Relaxed structures from a DFT study of interstitial H in amorphous InGaZnO4 of low density (5.53 g/cm³)

They can include metastable forms and reference structures, such as a clean host or a free molecule. Learned potentials proposed many of the starting structures, and made any amorphous part.

A periodic cell (Ga24HIn24O96Zn24, charge +1), relaxed in HSE06:
169
Lattice="13.1285 0 0 0 13.1285 0 0 0 13.1285" pbc="T T T"
Ga 11.529 0.288 0.037
O 1.679 11.838 0.035
O 2.803 2.269 0.091
Zn 6.2 3.57 0.136
O 7.683 0.126 0.16
Zn 1.467 0.721 0.334
O 1.311 7.572 0.312
Zn 0.016 10.707 0.335
O 11.235 11.548 0.396
In 5.517 9.904 0.469
Ga 5.998 0.394 0.726
O 0.45 4.069 0.671
O 2.882 5.334 0.777
In 10.023 6.492 0.808
O 6.093 8.013 0.771
O 3.457 9.674 0.848
Zn 9.873 9.994 0.816
O 5.172 11.888 1.004
O 12.868 1.018 1.069
O 5.834 5.212 1.139
O 10.794 8.421 1.051
Zn 9.398 2.846 1.226
O 8.077 10.596 1.225
O 10.653 4.452 1.283
Zn 0.454 6.023 1.278
Ga 2.066 8.676 1.558
In 3.192 11.636 1.577
Zn 3.869 1.938 1.878
Zn 12.972 2.625 1.952
O 0.544 9.797 1.992
O 2.575 0.456 2.084
Ga 4.203 5.159 2.058
O 5.685 1.216 2.339
Zn 12.146 8.525 2.342
O 8.746 6.529 2.394
In 6.687 6.975 2.496
O 3.835 3.558 2.9
O 12.881 6.764 2.853
O 9.654 2.634 3.09
O 4.655 6.516 3.221
O 2.37 8.24 3.272
In 7.755 10.757 3.252
Zn 10.881 4.144 3.407
O 12.735 3.508 3.518
O 7.165 8.818 3.537
O 3.051 11.13 3.586
Zn 1.792 0.11 3.802
O 5.926 11.62 3.821
Ga 6.021 0.362 3.92
Zn 1.3 10.151 3.964
O 11.066 8.162 4.176
In 9.334 6.889 4.335
Ga 3.651 7.598 4.337
O 7.781 0.413 4.399
Ga 8.868 1.906 4.523
O 7.189 6.345 4.522
Ga 12.737 7.313 4.587
O 9.306 10.969 4.558
Ga 4.48 10.785 4.667
O 0.787 11.951 4.727
O 1.826 1.803 4.776
In 3.672 3.035 4.914
O 10.44 5.248 4.928
O 4.694 1.089 4.971
Ga 0.608 3.187 4.997
O 4.693 8.982 5.04
O 0.531 8.8 5.098
Zn 10.29 9.523 5.335
Ga 6.967 4.797 5.359
O 7.92 3.19 5.465
O 2.027 4.289 5.457
In 6.728 8.543 5.545
O 5.235 4.292 5.69
Zn 9.063 12.48 5.684
O 9.96 1.061 5.767
O 13.067 6.172 5.993
O 3.15 6.848 6.009
O 8.795 8.139 5.999
H 2.07 1.115 6.209
O 12.51 3.2 6.348
O 4.399 11.634 6.3
Ga 1.691 5.773 6.433
Ga 0.999 12.22 6.518
Ga 4.257 0.414 6.64
O 6.974 10.433 6.634
In 11.413 4.996 6.78
Zn 0.282 9.388 6.836
O 2.331 0.417 6.884
O 11.406 9.845 6.866
In 11.482 1.567 7.035
O 7.661 5.176 7.066
O 12.532 12.889 7.125
O 3.977 2.403 7.176
Ga 8.277 3.446 7.331
Ga 5.242 3.748 7.447
O 6.274 7.693 7.425
O 1.504 10.742 7.421
O 10.042 3.39 7.677
In 4.38 7.045 7.729
Ga 5.678 11.339 7.692
O 9.299 11.915 7.701
In 8.308 6.987 7.813
Zn 11.291 11.618 7.791
O 10.546 6.689 7.853
Ga 8.297 10.326 7.917
O 5.398 0.063 8.058
O 6.71 2.877 8.113
O 1.621 5.691 8.307
O 4.582 5.098 8.505
In 11.122 8.645 8.56
Zn 2.887 10.189 8.649
Zn 2.863 2.176 8.693
O 0.149 8.53 8.654
O 3.025 8.179 8.773
O 8.985 8.87 8.799
O 1.083 2.453 8.966
O 11.966 4.797 8.955
O 11.423 1.287 9.101
O 4.72 10.563 9.097
Ga 1.45 7.336 9.162
O 7.165 11.064 9.191
Zn 6.001 1.545 9.278
Zn 8.425 12.619 9.413
O 11.584 10.61 9.458
In 10.709 3.082 9.748
Ga 10.671 5.978 9.688
O 8.753 6.129 9.727
In 0.727 4.34 9.764
Zn 0.272 10.075 10.013
O 4.266 2.443 10.147
Zn 6.01 9.479 10.066
In 0.029 1.185 10.3
O 8.73 2.759 10.277
O 1.947 10.848 10.261
O 6.993 0.426 10.436
In 4.33 4.673 10.52
O 11.063 7.61 10.535
Zn 5.577 12.105 10.499
O 0.872 6.846 10.845
O 6.75 7.95 10.783
In 8.808 8.007 10.992
O 12.597 3.093 11.104
O 10.431 4.725 11.149
O 9.364 12.514 11.128
O 2.305 4.385 11.208
O 1.848 0.78 11.285
In 8.304 4.608 11.288
In 11.011 11.155 11.346
O 4.179 6.568 11.399
Ga 2.364 12.106 11.432
O 6.195 4.677 11.489
O 4.093 12.789 11.503
O 12.32 12.87 11.55
Ga 3.798 1.505 11.723
In 8.511 1.382 11.828
Ga 12.596 7.689 11.842
O 6.186 10.634 11.768
O 12.693 9.557 11.864
O 9.376 9.831 11.899
Zn 2.507 6.75 12.197
In 6.066 6.67 12.338
In 8.009 11.419 12.366
O 8.472 6.475 12.481
In 11.77 4.173 12.667
O 5.311 1.835 12.868
O 12.028 6.315 12.945
O 10.347 1.665 12.984
O 8.073 3.199 12.991
Ga 2.112 3.942 13.001

A periodic cell (Ga24HIn24O96Zn24, charge +1), relaxed in r2SCAN:
169
Lattice="13.1285 0 0 0 13.1285 0 0 0 13.1285" pbc="T T T"
Ga 11.516 0.33 0.019
O 7.67 0.167 0.135
Zn 6.169 3.571 0.127
O 1.293 7.523 0.339
Zn 13.113 10.751 0.335
O 11.196 11.587 0.385
In 5.532 9.896 0.489
Zn 1.401 0.723 0.593
O 0.403 4.046 0.663
O 2.916 5.223 0.661
Ga 6.013 0.392 0.796
In 10.013 6.479 0.783
O 6.071 7.994 0.766
O 3.423 9.68 0.775
Zn 9.847 9.982 0.802
O 10.797 8.427 1.02
O 5.847 5.221 1.117
O 5.229 11.867 1.097
O 12.77 1.02 1.183
Zn 9.336 2.862 1.239
O 8.065 10.612 1.214
O 10.613 4.437 1.281
Zn 0.36 5.984 1.269
Ga 2.045 8.678 1.546
In 3.184 11.647 1.469
Zn 3.972 1.928 1.826
Zn 12.881 2.653 2.014
Ga 4.188 5.121 1.996
O 0.55 9.849 1.979
O 2.68 0.465 2.105
Zn 12.148 8.573 2.318
O 5.788 1.217 2.416
O 8.732 6.48 2.379
In 6.671 6.938 2.48
O 3.861 3.526 2.846
O 12.864 6.81 2.832
O 9.651 2.626 3.087
O 4.618 6.471 3.179
O 2.358 8.256 3.266
In 7.808 10.767 3.265
Zn 10.815 4.203 3.393
O 12.7 3.676 3.491
O 7.261 8.799 3.513
O 3.071 11.108 3.495
Zn 1.969 0.145 3.894
O 5.973 11.606 3.909
Ga 6.036 0.357 4.003
Zn 1.327 10.213 3.988
O 11.057 8.222 4.144
In 9.307 6.971 4.304
Ga 3.624 7.54 4.307
O 7.795 0.415 4.492
O 7.152 6.374 4.54
Ga 4.501 10.693 4.523
O 1.804 1.91 4.582
Ga 8.899 1.914 4.554
Ga 12.724 7.356 4.571
O 9.359 11.006 4.571
O 4.579 0.993 4.949
In 3.608 3.041 4.89
Ga 0.592 3.24 4.945
O 10.384 5.304 4.909
O 4.725 8.919 4.929
O 0.981 12.017 4.871
O 0.497 8.871 5.064
Zn 10.354 9.575 5.344
O 2.001 4.366 5.404
Ga 6.946 4.799 5.357
O 7.922 3.198 5.468
In 6.734 8.538 5.523
O 10.044 1.055 5.75
O 5.21 4.27 5.666
Zn 9.082 12.499 5.723
O 13.038 6.239 5.999
O 3.136 6.891 6.015
O 8.811 8.206 6.015
O 12.468 3.238 6.276
O 4.275 11.395 6.288
Ga 1.666 5.813 6.429
O 6.966 10.464 6.589
H 3.383 11.092 6.621
Ga 4.21 0.585 6.708
Ga 1.19 12.331 6.671
In 11.378 5.02 6.75
Zn 0.383 9.45 6.828
O 11.484 9.898 6.86
In 11.564 1.568 7.038
O 7.623 5.194 7.069
O 3.881 2.439 7.204
Ga 8.242 3.46 7.35
O 1.81 10.672 7.276
O 12.682 12.903 7.304
O 2.55 0.217 7.387
Ga 5.169 3.737 7.442
O 6.28 7.762 7.443
O 10.017 3.424 7.66
In 4.395 7.048 7.736
Ga 5.746 11.358 7.727
O 9.331 11.905 7.692
O 5.589 0.077 7.823
O 10.542 6.714 7.84
In 8.311 7.001 7.802
Ga 8.332 10.297 7.849
Zn 11.331 11.657 7.805
O 6.663 2.877 8.097
O 1.621 5.726 8.297
O 4.595 5.117 8.5
In 11.163 8.654 8.533
O 0.203 8.579 8.635
Zn 2.631 1.738 8.697
O 0.892 2.473 8.75
O 3.075 8.178 8.837
O 9.019 8.877 8.794
Zn 2.907 10.148 8.794
O 11.941 4.808 8.933
O 11.262 1.215 9.081
O 7.202 11.013 9.15
Zn 5.984 1.524 9.245
Ga 1.473 7.352 9.187
O 4.724 10.704 9.169
Zn 8.4 12.601 9.391
O 11.614 10.622 9.466
In 10.676 3.08 9.714
In 0.715 4.297 9.674
Ga 10.67 5.984 9.685
O 8.747 6.135 9.715
In 13.096 1.138 10.149
O 4.293 2.393 10.137
Zn 6.037 9.517 10.053
Zn 0.257 10.023 10.087
O 8.665 2.762 10.223
O 6.914 0.369 10.428
O 1.962 10.694 10.391
In 4.288 4.614 10.49
O 11.07 7.62 10.531
O 1.977 0.687 10.584
Zn 5.474 12.116 10.603
O 6.729 7.959 10.753
O 0.87 6.89 10.864
In 8.8 8.021 10.971
O 12.575 3.036 11.056
O 2.252 4.356 11.139
O 10.402 4.708 11.139
O 9.354 12.553 11.104
In 8.27 4.617 11.261
In 11.005 11.179 11.342
O 4.145 6.538 11.364
Ga 2.289 12.16 11.351
O 6.163 4.644 11.479
O 12.358 12.895 11.559
Ga 3.764 1.49 11.682
O 4.036 12.767 11.71
In 8.509 1.4 11.788
O 6.171 10.643 11.771
Ga 12.579 7.678 11.871
O 12.654 9.558 11.913
O 9.36 9.853 11.887
Zn 2.491 6.714 12.207
In 6.03 6.662 12.307
In 7.998 11.445 12.351
O 8.439 6.483 12.465
In 11.712 4.061 12.653
O 10.371 1.75 12.936
Ga 2.023 3.878 12.919
O 11.997 6.271 12.93
O 2.552 2.125 12.998
O 8.038 3.187 12.981
O 5.142 1.865 13.062
O 1.597 11.972 13.109

A periodic cell (Ga24HIn24O96Zn24, charge +1), relaxed in HSE06:
169
Lattice="13.1285 0 0 0 13.1285 0 0 0 13.1285" pbc="T T T"
O 7.66 0.156 0.128
Ga 11.518 0.306 0.061
O 5.148 1.887 0.093
Zn 6.225 3.614 0.181
Zn 0.028 10.762 0.303
O 1.414 7.445 0.422
O 11.224 11.566 0.402
Zn 1.423 0.734 0.535
In 5.49 9.899 0.464
O 0.435 4.069 0.614
O 3.05 5.092 0.577
In 10.003 6.486 0.813
O 6.072 8.021 0.78
O 3.417 9.711 0.786
Zn 9.885 10.002 0.816
Ga 6.056 0.375 0.874
O 10.774 8.414 1.065
O 5.207 11.875 1.07
O 12.801 1.019 1.177
Zn 9.388 2.851 1.241
O 10.648 4.447 1.246
O 5.89 5.239 1.192
O 8.106 10.64 1.242
Zn 0.361 5.994 1.271
In 3.174 11.673 1.461
Ga 2.074 8.68 1.566
O 0.565 9.839 1.941
Zn 4.049 1.895 1.974
Zn 12.907 2.683 1.957
Ga 4.206 5.1 2.003
O 2.682 0.498 2.069
Zn 12.165 8.563 2.312
O 8.716 6.476 2.397
O 5.851 1.181 2.491
In 6.656 6.938 2.493
O 12.905 6.825 2.848
O 3.899 3.53 2.905
O 9.654 2.645 3.107
O 4.564 6.497 3.154
O 2.402 8.392 3.31
In 7.819 10.728 3.276
Zn 10.84 4.188 3.415
O 12.727 3.681 3.455
O 7.248 8.782 3.534
O 3.09 11.195 3.501
Zn 1.926 0.14 3.864
O 6.006 11.602 3.929
Zn 1.324 10.192 3.963
Ga 6.084 0.345 4.084
O 11.025 8.186 4.147
In 9.277 6.942 4.319
Ga 3.621 7.562 4.319
O 7.109 6.349 4.538
Ga 4.507 10.705 4.513
O 7.827 0.436 4.56
O 1.809 1.914 4.55
Ga 8.921 1.937 4.584
Ga 12.684 7.343 4.581
O 9.356 10.996 4.577
O 0.9 11.987 4.786
In 3.594 3.035 4.927
Ga 0.585 3.234 4.922
O 10.397 5.311 4.912
O 4.732 8.934 4.931
O 4.642 1.038 5.001
O 0.454 8.859 5.055
Zn 10.351 9.554 5.336
O 1.988 4.334 5.446
Ga 6.899 4.792 5.383
O 7.919 3.219 5.473
In 6.723 8.533 5.54
O 5.18 4.235 5.726
Zn 9.126 12.509 5.723
O 10.078 1.074 5.76
O 13.029 6.22 5.993
O 3.13 6.873 6.008
O 8.786 8.172 6.012
O 12.427 3.233 6.218
O 4.289 11.388 6.287
Ga 1.652 5.808 6.426
O 6.957 10.442 6.619
H 3.395 11.109 6.61
Ga 1.13 12.268 6.582
Ga 4.221 0.584 6.727
In 11.368 5.017 6.752
Zn 0.37 9.419 6.823
O 11.463 9.887 6.868
In 11.602 1.567 7.04
O 7.605 5.208 7.073
O 2.494 0.208 7.162
O 1.797 10.658 7.247
O 3.842 2.4 7.307
Ga 8.228 3.483 7.345
O 12.66 12.881 7.263
O 6.259 7.739 7.439
Ga 5.128 3.707 7.5
O 9.996 3.467 7.675
In 4.384 7.024 7.729
Ga 5.734 11.344 7.735
O 9.323 11.901 7.701
O 10.531 6.718 7.837
In 8.296 7.004 7.809
Zn 11.319 11.643 7.817
O 5.544 0.056 7.883
Ga 8.322 10.309 7.871
O 6.661 2.873 8.086
O 1.588 5.725 8.29
Zn 2.389 1.584 8.538
O 4.586 5.117 8.527
In 11.149 8.658 8.529
O 0.183 8.568 8.63
O 0.73 2.462 8.677
O 3.058 8.151 8.8
O 9.012 8.879 8.79
Zn 2.894 10.123 8.783
O 11.937 4.818 8.929
O 11.202 1.217 9.059
Ga 1.458 7.347 9.181
O 4.719 10.675 9.161
O 7.194 11.025 9.165
Zn 5.997 1.559 9.286
Zn 8.406 12.606 9.407
O 11.613 10.618 9.483
In 0.711 4.258 9.625
In 10.663 3.094 9.698
Ga 10.649 5.987 9.659
O 8.736 6.147 9.721
In 13.001 1.114 10.145
Zn 6.038 9.525 10.07
Zn 0.265 10.019 10.089
O 1.837 0.524 10.249
O 4.468 2.501 10.296
O 8.681 2.772 10.269
O 6.935 0.384 10.44
O 1.989 10.637 10.413
In 4.321 4.653 10.53
O 11.057 7.62 10.51
Zn 5.492 12.126 10.578
O 6.753 7.991 10.794
O 0.888 6.979 10.883
O 12.549 3.035 11.044
In 8.811 8.023 10.981
O 2.228 4.434 11.079
O 10.408 4.727 11.12
O 9.344 12.529 11.127
In 8.287 4.624 11.29
Ga 2.286 12.192 11.252
O 4.184 6.571 11.37
In 10.997 11.176 11.354
O 6.199 4.702 11.542
O 4.013 12.849 11.594
O 12.32 12.893 11.581
In 8.526 1.39 11.809
Ga 3.954 1.555 11.77
Ga 12.537 7.691 11.815
O 6.166 10.667 11.785
O 12.641 9.554 11.912
O 9.366 9.849 11.901
Zn 2.509 6.71 12.18
In 6.053 6.697 12.324
In 8 11.43 12.377
O 8.476 6.496 12.472
In 11.748 4.147 12.612
O 2.476 2.087 12.769
Ga 2.036 3.857 12.837
O 12.007 6.314 12.926
O 10.34 1.679 12.986
O 8.063 3.182 12.995
O 1.636 11.995 13.042

A periodic cell (Ga24HIn24O96Zn24, charge -1), relaxed in r2SCAN:
169
Lattice="13.1285 0 0 0 13.1285 0 0 0 13.1285" pbc="T T T"
O 1.693 11.779 0.023
Ga 11.647 0.372 0.129
O 2.823 2.303 0.133
Zn 6.178 3.549 0.106
O 7.705 0.124 0.179
O 1.237 7.549 0.245
Zn 1.524 0.704 0.355
In 5.492 9.863 0.432
Zn 0.046 10.687 0.356
O 11.3 11.603 0.451
O 6.169 8.021 0.743
Ga 6.01 0.354 0.768
O 0.483 4.058 0.769
O 2.929 5.384 0.794
In 10.088 6.499 0.782
O 3.434 9.556 0.833
Zn 9.917 10.017 0.849
O 10.904 8.463 0.932
O 5.207 11.823 1.039
O 5.914 5.253 1.069
O 12.979 1.097 1.18
Zn 9.334 2.842 1.286
O 10.565 4.462 1.334
Zn 0.406 6 1.301
O 8.154 10.628 1.268
Ga 2.045 8.568 1.577
In 3.196 11.531 1.589
Zn 3.921 1.936 1.872
O 2.714 0.357 2.026
Ga 4.295 5.215 2.017
O 0.565 9.753 2.027
Zn 0.322 2.649 2.231
O 5.736 1.168 2.384
O 8.828 6.699 2.388
Zn 12.096 8.551 2.377
In 6.755 7.01 2.485
O 4.118 3.592 2.845
O 12.711 6.733 2.818
O 9.55 2.641 3.14
O 2.26 7.695 3.133
O 4.769 6.53 3.219
In 7.726 10.8 3.284
Zn 10.827 4.151 3.404
O 7.09 8.865 3.55
O 3.058 10.751 3.511
O 12.651 3.664 3.589
Zn 1.739 0.345 3.734
O 1.812 2.244 3.772
O 5.853 11.568 3.877
Ga 5.953 0.309 3.976
Zn 1.197 10.282 3.954
O 11.114 8.229 4.218
Ga 3.603 7.494 4.302
In 9.378 6.927 4.365
O 7.722 0.37 4.476
O 7.242 6.359 4.527
Ga 12.827 7.321 4.544
Ga 8.793 1.899 4.584
O 9.302 10.993 4.587
O 0.885 12.085 4.623
Ga 4.414 10.689 4.717
In 3.669 3.032 4.802
O 4.545 1.022 4.914
Ga 0.391 2.89 5.006
O 10.357 5.234 4.962
O 0.614 8.831 5.045
O 4.593 8.864 5.126
H 13.046 1.339 5.249
Ga 6.955 4.816 5.377
Zn 10.267 9.552 5.38
O 7.851 3.178 5.525
In 6.695 8.517 5.553
O 5.205 4.341 5.672
Zn 9.041 12.484 5.743
O 9.901 1.079 5.834
O 1.931 3.827 5.885
O 3.102 6.612 5.921
O 13.097 6.172 5.952
O 8.788 8.185 6.027
O 4.312 11.6 6.313
O 12.489 3.348 6.538
Ga 1.638 5.571 6.451
Ga 1.028 12.35 6.453
O 6.939 10.441 6.628
Ga 4.118 0.44 6.66
O 2.257 0.543 6.774
In 11.364 5.057 6.813
Zn 0.271 9.439 6.789
O 11.412 9.856 6.883
In 11.545 1.571 6.981
O 3.969 2.407 7.082
O 7.636 5.2 7.091
O 12.516 12.839 7.129
O 1.52 10.79 7.278
Ga 8.228 3.457 7.402
Ga 5.178 3.737 7.433
O 6.251 7.703 7.449
Zn 2.079 2.379 7.494
In 4.329 7.018 7.638
O 9.994 3.447 7.729
Ga 5.638 11.372 7.675
O 9.286 11.907 7.726
Zn 11.281 11.627 7.834
O 10.54 6.727 7.89
In 8.303 6.996 7.852
Ga 8.262 10.324 7.923
O 5.377 0.086 8.008
O 6.649 2.894 8.153
O 1.608 5.692 8.318
O 4.553 5.111 8.483
Zn 2.866 10.255 8.534
O 0.156 8.588 8.624
In 11.128 8.663 8.605
O 2.997 8.226 8.653
O 8.973 8.888 8.828
O 1.098 2.558 9.022
O 11.965 4.849 9.033
O 11.466 1.284 9.083
Ga 1.444 7.367 9.109
O 4.689 10.572 9.09
O 7.139 11.078 9.197
Zn 5.868 1.566 9.315
Zn 8.399 12.65 9.406
O 11.582 10.632 9.5
In 10.748 3.087 9.747
Ga 10.688 5.987 9.787
O 8.773 6.13 9.764
In 0.728 4.413 9.865
Zn 5.976 9.468 10.027
Zn 0.282 10.078 10.037
O 1.936 10.923 10.175
In 0.098 1.209 10.283
O 4.402 2.518 10.297
O 8.755 2.743 10.279
O 6.978 0.442 10.42
In 4.334 4.631 10.502
Zn 5.583 12.117 10.489
O 11.07 7.639 10.595
O 0.867 6.87 10.799
O 6.761 7.971 10.765
In 8.824 8.039 11.024
O 9.363 12.545 11.126
O 12.629 3.074 11.159
O 10.448 4.691 11.233
O 2.292 4.495 11.297
In 8.33 4.596 11.313
O 1.864 0.791 11.373
O 4.19 6.571 11.364
In 11.045 11.233 11.393
Ga 2.382 12.11 11.425
O 6.232 4.676 11.479
O 4.115 12.786 11.523
O 12.349 12.942 11.596
Ga 3.8 1.528 11.727
O 6.184 10.627 11.747
In 8.535 1.378 11.832
Ga 12.667 7.688 11.947
O 12.736 9.574 11.878
O 9.405 9.873 11.926
Zn 2.495 6.686 12.159
In 6.083 6.655 12.317
In 8.006 11.415 12.378
O 8.486 6.497 12.5
In 11.738 3.972 12.8
O 12.046 6.231 12.94
O 5.303 1.804 12.954
O 10.434 1.75 13.032
O 8.064 3.168 13.011
Ga 2.13 3.969 13.064

A periodic cell (Ga24HIn24O96Zn24, charge -1), relaxed in HSE06:
169
Lattice="13.1285 0 0 0 13.1285 0 0 0 13.1285" pbc="T T T"
O 1.704 11.782 0.017
O 7.668 0.111 0.143
Ga 11.64 0.362 0.128
O 2.791 2.305 0.108
Zn 6.197 3.547 0.104
O 1.256 7.541 0.254
Zn 0.06 10.683 0.347
Zn 1.518 0.698 0.351
In 5.445 9.846 0.392
O 11.319 11.592 0.435
O 6.158 8.028 0.748
Ga 5.998 0.333 0.775
O 0.481 4.075 0.758
O 2.94 5.364 0.793
In 10.065 6.503 0.797
O 3.416 9.569 0.819
Zn 9.954 10.039 0.845
O 10.868 8.446 0.983
O 5.197 11.798 1.028
O 5.916 5.254 1.07
O 12.971 1.091 1.17
Zn 9.364 2.827 1.27
O 10.573 4.465 1.301
Zn 0.419 6.014 1.308
O 8.199 10.659 1.285
Ga 2.045 8.572 1.578
In 3.197 11.538 1.586
Zn 3.942 1.933 1.841
O 2.718 0.358 2.016
Ga 4.303 5.198 2.015
O 0.567 9.75 2.021
Zn 0.304 2.651 2.213
O 5.747 1.135 2.393
O 8.806 6.665 2.399
Zn 12.104 8.539 2.383
In 6.745 7.013 2.49
O 4.116 3.578 2.844
O 12.744 6.741 2.837
O 9.524 2.662 3.142
O 2.288 7.738 3.144
O 4.767 6.516 3.214
In 7.738 10.77 3.28
Zn 10.815 4.145 3.412
O 3.073 10.774 3.504
O 12.632 3.634 3.587
O 7.111 8.848 3.564
Zn 1.747 0.344 3.728
O 1.807 2.244 3.784
O 5.888 11.566 3.881
Ga 5.968 0.307 3.992
Zn 1.211 10.277 3.952
O 11.096 8.207 4.222
Ga 3.62 7.49 4.304
In 9.358 6.919 4.366
O 7.718 0.409 4.524
O 7.229 6.355 4.527
Ga 8.8 1.921 4.6
Ga 12.807 7.321 4.563
O 9.294 10.995 4.589
O 0.896 12.083 4.624
Ga 4.434 10.692 4.701
In 3.666 3.018 4.796
O 4.555 1.024 4.92
Ga 0.398 2.902 5.005
O 10.368 5.254 4.962
O 0.58 8.841 5.043
O 4.614 8.868 5.1
H 13.074 1.339 5.293
Ga 6.938 4.822 5.383
Zn 10.263 9.545 5.374
O 7.867 3.208 5.536
In 6.697 8.514 5.562
O 5.199 4.32 5.669
Zn 9.043 12.502 5.736
O 9.926 1.095 5.828
O 1.936 3.831 5.882
O 3.111 6.616 5.928
O 13.101 6.167 5.955
O 8.778 8.168 6.026
O 4.331 11.601 6.295
Ga 1.644 5.572 6.448
O 12.472 3.351 6.526
Ga 1.034 12.341 6.453
O 6.934 10.423 6.643
Ga 4.123 0.434 6.658
O 2.267 0.525 6.783
In 11.359 5.057 6.811
Zn 0.264 9.447 6.793
O 11.397 9.844 6.891
In 11.584 1.552 6.957
O 3.969 2.401 7.087
O 7.607 5.22 7.096
O 12.517 12.817 7.125
O 1.527 10.785 7.278
Ga 8.218 3.49 7.407
Ga 5.166 3.737 7.432
O 6.238 7.694 7.444
Zn 2.08 2.356 7.496
In 4.329 7.009 7.647
O 9.974 3.503 7.748
Ga 5.631 11.364 7.671
O 9.279 11.905 7.722
Zn 11.274 11.613 7.835
O 10.539 6.726 7.89
In 8.3 6.999 7.853
Ga 8.261 10.326 7.925
O 5.372 0.075 8.009
O 6.644 2.908 8.149
O 1.599 5.693 8.314
O 4.544 5.108 8.489
O 0.147 8.584 8.624
In 11.122 8.66 8.604
Zn 2.862 10.24 8.552
O 2.996 8.206 8.652
O 8.972 8.886 8.819
O 1.109 2.552 9.033
O 11.975 4.858 9.034
O 11.494 1.323 9.057
Ga 1.435 7.364 9.101
O 4.694 10.566 9.085
O 7.139 11.073 9.197
Zn 5.864 1.575 9.305
Zn 8.386 12.644 9.41
O 11.574 10.625 9.508
In 10.747 3.1 9.727
In 0.735 4.4 9.844
Ga 10.68 5.99 9.767
O 8.768 6.139 9.763
Zn 5.998 9.48 10.033
Zn 0.273 10.069 10.045
O 1.932 10.908 10.189
In 0.085 1.229 10.297
O 4.415 2.536 10.328
O 8.78 2.737 10.3
O 6.973 0.455 10.409
In 4.349 4.641 10.509
Zn 5.585 12.127 10.488
O 11.067 7.637 10.581
O 0.878 6.898 10.8
O 6.774 7.987 10.8
In 8.832 8.032 11.027
O 9.343 12.524 11.13
O 12.622 3.094 11.161
O 10.447 4.7 11.21
O 2.287 4.515 11.285
In 8.34 4.588 11.314
O 1.848 0.78 11.356
O 4.212 6.561 11.383
In 11.031 11.24 11.385
Ga 2.379 12.114 11.415
O 6.248 4.686 11.48
O 4.105 12.8 11.511
O 12.322 12.953 11.581
Ga 3.791 1.532 11.733
In 8.539 1.364 11.834
O 6.184 10.636 11.754
Ga 12.665 7.688 11.926
O 12.728 9.564 11.882
O 9.408 9.868 11.927
Zn 2.501 6.684 12.149
In 6.1 6.654 12.327
In 8.007 11.395 12.398
O 8.501 6.494 12.495
In 11.76 4.059 12.769
O 12.037 6.261 12.942
O 5.259 1.806 13.013
O 8.07 3.158 12.999
Ga 2.124 3.977 13.049
O 10.386 1.682 13.05
